Relaxed structures from a DFT study of the reaction O-SiMe2(NMe2)* + MeOH → O-SiMe2(OMe)* + HNMe2 (co-reactant's ligand exchange; following O-H* + SiMe2(NMe2)2 → O-SiMe2(NMe2)* + HNMe2; the grafted Si is bonded to one O of the surface) on α-cristobalite SiO2(101) with 4.9 single silanols per nm²

They can include metastable forms and reference structures, such as a clean host or a free molecule. Learned potentials proposed many of the starting structures, and made any amorphous part.

A slab (C3H24O65Si33), relaxed in r2SCAN+rVV10 with the first 40 atoms held:
125
Lattice="12.8567 0 0 -2.0524 12.6918 0 0 0 27.5" pbc="T T F"
H 7.08 2.814 6
H 3.353 5.987 6
H -0.375 9.16 6
H 8.755 12.333 6
H 1.73 0.184 6.474
H 10.859 3.357 6.474
H 7.132 6.53 6.474
H 3.405 9.703 6.474
O 5.86 1.102 7.332
O 2.133 4.275 7.332
O 11.262 7.448 7.332
O 7.535 10.621 7.332
Si 6.589 2.542 7.355
Si 2.862 5.715 7.355
Si -0.866 8.888 7.355
Si 8.264 12.061 7.355
Si 2.254 0.295 7.843
O 9.267 0.518 7.773
Si 11.383 3.467 7.843
O 5.539 3.691 7.773
Si 7.656 6.64 7.843
O 1.812 6.864 7.773
Si 3.929 9.813 7.843
O 10.941 10.037 7.773
O 0 2.816 7.898
O 9.129 5.989 7.898
O 5.402 9.162 7.898
O 1.675 12.335 7.898
Si 5.232 0.017 8.345
O 2.383 1.84 8.29
Si 1.505 3.19 8.345
O 11.512 5.013 8.29
Si 10.634 6.363 8.345
O 7.785 8.186 8.29
Si 6.907 9.536 8.345
O 4.058 11.358 8.29
O 7.806 2.577 8.414
O 4.078 5.75 8.414
O 0.351 8.923 8.414
O 9.481 12.096 8.414
Si 9.107 1.722 8.847
Si 10.775 11.238 8.85
O 10.408 2.678 8.863
Si 5.377 4.89 8.854
O 6.679 5.847 8.864
Si 1.65 8.067 8.86
O 2.956 9.018 8.863
O -0.774 12.188 8.865
O 5.274 0.642 9.83
O 1.534 3.829 9.825
O 10.661 7.01 9.821
O 6.914 10.155 9.834
O 8.933 1.153 10.347
O 5.186 4.294 10.345
O 10.527 10.673 10.341
O 1.457 7.535 10.376
O 0.089 2.151 11.232
O 9.162 5.368 11.212
O 1.774 11.645 11.227
Si 4.598 0.376 11.266
Si 0.871 3.57 11.267
Si 9.976 6.768 11.254
O 5.467 8.536 11.325
Si 6.263 9.945 11.293
O 3.566 1.581 11.579
O -0.149 4.774 11.606
O 8.972 7.983 11.594
O 5.276 11.184 11.607
Si 9.411 1.398 11.874
Si 5.65 4.507 11.883
Si 1.914 7.721 11.924
Si 11.047 10.859 11.862
O -0.339 10.225 11.999
O 10.869 0.768 12.148
O 7.13 3.914 12.139
O 9.539 2.967 12.229
O 5.746 6.074 12.24
O 3.383 7.101 12.156
O -1.673 12.42 12.261
O 5.738 0.403 12.417
Si 12.424 1.117 12.373
O 2.029 3.57 12.397
Si 8.672 4.323 12.356
O 11.129 6.752 12.388
Si 4.931 7.458 12.421
O 2.013 9.272 12.373
O 7.442 9.975 12.4
Si 1.171 10.652 12.37
Si 3.348 2.692 12.738
Si -0.401 5.899 12.746
O 8.337 0.66 12.825
O 4.613 3.697 12.831
O 0.858 6.905 12.845
Si 8.748 9.093 12.754
O 10.027 10.08 12.847
Si 5.058 12.301 12.755
O -0.195 1.805 13.835
O 8.902 5.012 13.819
O 1.194 11.444 13.782
O 5.126 8.039 13.921
H 3.217 0.971 14.14
O 3.035 1.923 14.143
H 9.812 4.981 14.145
H 0.717 1.777 14.157
O -0.756 5.167 14.16
H 6.03 8.233 14.197
O 8.41 8.36 14.168
O 4.923 11.569 14.177
H -0.402 4.281 14.295
H 8.699 7.446 14.271
H 1.922 11.362 14.438
H 6.602 1.54 15.725
O 2.904 11.632 15.779
Si 4.563 11.771 15.752
H 8.181 0.917 16.205
C 7.105 0.772 16.32
H 4.961 9.435 16.336
H 6.412 10.405 16.616
C 5.324 10.393 16.715
H 1.091 11.674 16.72
C 2.124 11.95 16.929
H 4.221 0.329 17.144
H 6.858 0.944 17.37
H 5.087 10.454 17.779
H 2.467 11.39 17.803

A slab (C3H24O65Si33), relaxed in r2SCAN+rVV10 with the first 40 atoms held:
125
Lattice="12.8567 0 0 -2.0524 12.6918 0 0 0 27.5" pbc="T T F"
H 7.08 2.814 6
H 3.353 5.987 6
H -0.375 9.16 6
H 8.755 12.333 6
H 1.73 0.184 6.474
H 10.859 3.357 6.474
H 7.132 6.53 6.474
H 3.405 9.703 6.474
O 5.86 1.102 7.332
O 2.133 4.275 7.332
O 11.262 7.448 7.332
O 7.535 10.621 7.332
Si 6.589 2.542 7.355
Si 2.862 5.715 7.355
Si -0.866 8.888 7.355
Si 8.264 12.061 7.355
Si 2.254 0.295 7.843
O 9.267 0.518 7.773
Si 11.383 3.467 7.843
O 5.539 3.691 7.773
Si 7.656 6.64 7.843
O 1.812 6.864 7.773
Si 3.929 9.813 7.843
O 10.941 10.037 7.773
O 0 2.816 7.898
O 9.129 5.989 7.898
O 5.402 9.162 7.898
O 1.675 12.335 7.898
Si 5.232 0.017 8.345
O 2.383 1.84 8.29
Si 1.505 3.19 8.345
O 11.512 5.013 8.29
Si 10.634 6.363 8.345
O 7.785 8.186 8.29
Si 6.907 9.536 8.345
O 4.058 11.358 8.29
O 7.806 2.577 8.414
O 4.078 5.75 8.414
O 0.351 8.923 8.414
O 9.481 12.096 8.414
Si 9.108 1.72 8.849
Si 5.38 4.892 8.848
Si 10.776 11.237 8.848
O 10.408 2.678 8.863
O 6.679 5.85 8.862
Si 1.649 8.064 8.852
O 2.952 9.021 8.865
O -0.773 12.188 8.866
O 5.237 0.65 9.825
O 1.552 3.817 9.832
O 10.677 7.014 9.818
O 6.892 10.176 9.832
O 8.941 1.145 10.35
O 5.211 4.298 10.339
O 1.453 7.48 10.346
O 10.537 10.657 10.335
O 0.147 2.118 11.245
O 9.226 5.339 11.211
Si 4.619 0.429 11.296
Si 0.907 3.547 11.283
Si 10.015 6.752 11.258
O 5.491 8.543 11.324
Si 6.285 9.952 11.312
O 1.796 11.696 11.327
O 3.601 1.632 11.641
O -0.134 4.737 11.618
O 8.994 7.947 11.609
O 5.29 11.157 11.719
Si 11.091 10.821 11.846
Si 9.459 1.37 11.868
Si 5.709 4.53 11.861
Si 1.955 7.657 11.876
O -0.293 10.174 11.95
O 10.921 0.735 12.104
O 7.179 3.904 12.114
O 3.427 7.034 12.077
O 9.588 2.939 12.231
O 5.837 6.098 12.21
Si 8.724 4.296 12.347
O 2.069 9.217 12.285
O -1.62 12.376 12.257
O 5.826 0.502 12.362
Si 12.474 1.072 12.369
O 2.047 3.571 12.432
O 11.179 6.746 12.382
Si 4.957 7.442 12.391
O 7.493 9.964 12.387
Si 1.218 10.588 12.352
Si -0.364 5.877 12.745
O 8.411 0.635 12.848
Si 3.401 2.756 12.795
O 4.661 3.773 12.827
O 0.913 6.865 12.833
Si 8.786 9.072 12.757
O 10.083 10.038 12.841
Si 5.074 12.339 12.802
O -0.169 1.735 13.845
O 8.937 4.974 13.818
O 1.322 11.249 13.831
O 5.069 8.008 13.905
H 9.846 4.953 14.148
H 0.719 1.649 14.216
O 3.147 2.095 14.25
O -0.727 5.175 14.172
H 5.948 8.24 14.226
O 8.451 8.357 14.179
H 8.723 7.439 14.282
O 4.816 11.758 14.278
H 6.798 2.383 14.367
H -0.327 4.317 14.351
H 1.417 10.651 14.575
H 3.871 1.594 14.668
C 6.293 2.35 15.335
H 5.567 3.161 15.375
O 5.584 1.115 15.503
Si 4.331 12.37 15.727
H 7.026 2.489 16.132
H 3.216 10.205 16.117
H 8.647 0.544 16.209
H 2.095 11.571 16.368
C 3.116 11.216 16.519
C 5.859 12.631 16.742
H 6.326 11.666 16.953
H 3.28 11.163 17.597
H 7.694 0.421 17.698

A slab (C3H24O65Si33), relaxed in r2SCAN+rVV10 with the first 40 atoms held:
125
Lattice="12.8567 0 0 -2.0524 12.6918 0 0 0 27.5" pbc="T T F"
H 7.08 2.814 6
H 3.353 5.987 6
H -0.375 9.16 6
H 8.755 12.333 6
H 1.73 0.184 6.474
H 10.859 3.357 6.474
H 7.132 6.53 6.474
H 3.405 9.703 6.474
O 5.86 1.102 7.332
O 2.133 4.275 7.332
O 11.262 7.448 7.332
O 7.535 10.621 7.332
Si 6.589 2.542 7.355
Si 2.862 5.715 7.355
Si -0.866 8.888 7.355
Si 8.264 12.061 7.355
Si 2.254 0.294 7.843
O 9.266 0.518 7.774
Si 11.383 3.467 7.843
O 5.539 3.691 7.774
Si 7.656 6.64 7.843
O 1.812 6.864 7.774
Si 3.929 9.813 7.843
O 10.942 10.037 7.774
O 0 2.816 7.898
O 9.129 5.989 7.898
O 5.402 9.162 7.898
O 1.675 12.335 7.898
Si 5.232 0.017 8.345
O 2.383 1.84 8.29
Si 1.505 3.19 8.345
O 11.512 5.013 8.29
Si 10.634 6.363 8.345
O 7.785 8.186 8.29
Si 6.907 9.536 8.345
O 4.058 11.358 8.29
O 7.806 2.577 8.414
O 4.078 5.75 8.414
O 0.351 8.923 8.414
O 9.48 12.096 8.414
Si 9.107 1.721 8.849
Si 10.774 11.238 8.85
O 10.408 2.677 8.863
Si 5.377 4.889 8.854
O 6.678 5.847 8.865
Si 1.652 8.069 8.861
O 2.956 9.019 8.863
O -0.774 12.188 8.866
O 5.282 0.642 9.829
O 1.531 3.828 9.826
O 10.66 7.008 9.822
O 6.913 10.164 9.83
O 8.931 1.15 10.348
O 5.183 4.286 10.341
O 10.52 10.672 10.339
O 1.471 7.549 10.385
O 0.075 2.162 11.239
O 9.165 5.366 11.22
O 1.752 11.66 11.209
Si 4.596 0.381 11.261
Si 0.868 3.575 11.269
Si 9.975 6.767 11.257
O 5.467 8.537 11.306
Si 6.257 9.952 11.285
O 3.568 1.593 11.56
O -0.141 4.79 11.609
O 8.971 7.982 11.594
O 5.264 11.181 11.607
Si 9.402 1.39 11.877
Si 5.645 4.5 11.88
Si 1.915 7.744 11.935
Si 11.039 10.863 11.859
O -0.348 10.227 11.995
O 7.127 3.915 12.139
O 10.862 0.764 12.151
O 9.531 2.96 12.232
O 5.738 6.071 12.222
O 3.385 7.136 12.198
O -1.678 12.424 12.254
O 5.727 0.397 12.418
Si 12.415 1.12 12.376
O 2.028 3.572 12.397
Si 8.67 4.318 12.36
O 11.13 6.759 12.39
Si 4.947 7.465 12.412
O 2.003 9.296 12.391
O 7.436 9.977 12.392
Si 1.158 10.678 12.361
Si 3.345 2.688 12.732
Si -0.397 5.911 12.749
Si 8.74 9.097 12.748
O 8.326 0.65 12.824
O 4.607 3.698 12.832
O 10.02 10.081 12.846
Si 5.045 12.292 12.765
O 0.857 6.926 12.853
O -0.202 1.799 13.841
O 8.898 5.004 13.824
O 1.214 11.5 13.758
O 5.202 8.045 13.907
H 3.177 0.94 14.1
O 3.033 1.9 14.125
H 0.706 1.759 14.171
H 9.807 4.969 14.154
O -0.746 5.184 14.166
H 6.123 8.207 14.152
O 8.383 8.362 14.159
O 4.916 11.558 14.184
H -0.384 4.303 14.311
H 8.71 7.465 14.286
H 1.806 11.2 14.494
H 3.367 8.783 15.16
H 5.237 1.043 15.555
H 1.67 9.066 15.618
O 2.844 10.744 15.673
Si 4.302 11.544 15.7
C 2.706 9.324 15.837
C 5.976 0.583 16.217
H 6.877 1.201 16.178
H 5.663 9.622 16.402
C 5.491 10.632 16.781
H 6.455 11.144 16.799
H 2.929 9.047 16.868
H 5.581 0.623 17.234
H 5.131 10.553 17.809

A slab (C3H24O65Si33), relaxed in r2SCAN+rVV10 with the first 40 atoms held:
125
Lattice="12.8567 0 0 -2.0524 12.6918 0 0 0 27.5" pbc="T T F"
H 7.08 2.814 6
H 3.353 5.987 6
H -0.375 9.16 6
H 8.755 12.333 6
H 1.73 0.184 6.474
H 10.859 3.357 6.474
H 7.132 6.53 6.474
H 3.405 9.703 6.474
O 5.86 1.102 7.332
O 2.133 4.275 7.332
O 11.262 7.448 7.332
O 7.535 10.621 7.332
Si 6.589 2.542 7.355
Si 2.862 5.715 7.355
Si -0.866 8.888 7.355
Si 8.264 12.061 7.355
Si 2.254 0.294 7.843
O 9.266 0.518 7.774
Si 11.383 3.467 7.843
O 5.539 3.691 7.774
Si 7.656 6.64 7.843
O 1.812 6.864 7.774
Si 3.929 9.813 7.843
O 10.942 10.037 7.774
O 0 2.816 7.898
O 9.129 5.989 7.898
O 5.402 9.162 7.898
O 1.675 12.335 7.898
Si 5.232 0.017 8.345
O 2.383 1.84 8.29
Si 1.505 3.19 8.345
O 11.512 5.013 8.29
Si 10.634 6.363 8.345
O 7.785 8.186 8.29
Si 6.907 9.536 8.345
O 4.058 11.358 8.29
O 7.806 2.577 8.414
O 4.078 5.75 8.414
O 0.351 8.923 8.414
O 9.48 12.096 8.414
Si 9.107 1.72 8.847
Si 5.379 4.892 8.849
Si 10.774 11.238 8.848
O 10.408 2.676 8.863
O 6.679 5.849 8.863
Si 1.65 8.066 8.86
O 2.954 9.019 8.864
O -0.773 12.186 8.867
O 5.277 0.653 9.819
O 1.554 3.796 9.845
O 10.674 7.01 9.819
O 6.887 10.172 9.835
O 8.927 1.139 10.342
O 5.205 4.294 10.339
O 10.504 10.677 10.336
O 1.46 7.516 10.369
O 0.131 2.091 11.241
O 9.228 5.321 11.205
Si 4.633 0.386 11.266
Si 0.912 3.509 11.295
Si 10.016 6.734 11.259
O 5.517 8.513 11.33
Si 6.29 9.934 11.317
O 1.821 11.648 11.255
O 3.589 1.576 11.588
O -0.109 4.709 11.648
O 8.994 7.924 11.621
O 5.286 11.128 11.735
Si 11.078 10.813 11.841
Si 9.443 1.354 11.86
Si 5.7 4.503 11.866
Si 1.946 7.685 11.909
O -0.303 10.175 11.885
O 10.901 0.701 12.084
O 7.177 3.891 12.108
O 3.421 7.069 12.107
O 9.587 2.921 12.227
O 5.801 6.063 12.241
Si 8.723 4.28 12.343
Si 1.19 10.607 12.333
O -1.628 12.363 12.293
O 5.8 0.456 12.374
Si 12.445 1.053 12.367
O 11.182 6.72 12.378
Si 4.962 7.437 12.414
O 2.035 9.236 12.359
O 7.505 9.958 12.384
O 2.046 3.477 12.456
O 8.389 0.629 12.837
Si 3.416 2.672 12.772
O 4.663 3.702 12.817
Si -0.357 5.862 12.759
O 0.912 6.857 12.842
Si 8.788 9.057 12.762
O 10.09 10.015 12.841
Si 5.067 12.314 12.814
O -0.239 1.735 13.84
O 8.933 4.956 13.814
O 1.223 11.277 13.811
O 5.105 8.009 13.92
H 0.947 12.196 13.895
H 9.841 4.937 14.147
O 3.225 1.907 14.194
O -0.732 5.169 14.187
H 5.991 8.228 14.232
O 8.439 8.351 14.185
H 0.626 1.64 14.255
H 8.729 7.441 14.308
O 4.833 11.754 14.298
H 6.898 2.385 14.42
H -0.343 4.307 14.367
H 4.024 1.591 14.67
C 6.318 2.364 15.346
H 5.594 3.178 15.319
O 5.597 1.13 15.477
Si 4.35 12.382 15.744
H 2.277 11.082 15.942
H 8.643 0.639 16.19
H 6.986 2.514 16.196
C 3.172 11.222 16.549
C 7.934 0.014 16.736
H 3.642 10.244 16.673
H 6.382 11.758 16.949
H 2.878 11.587 17.535
H 7.714 0.496 17.691
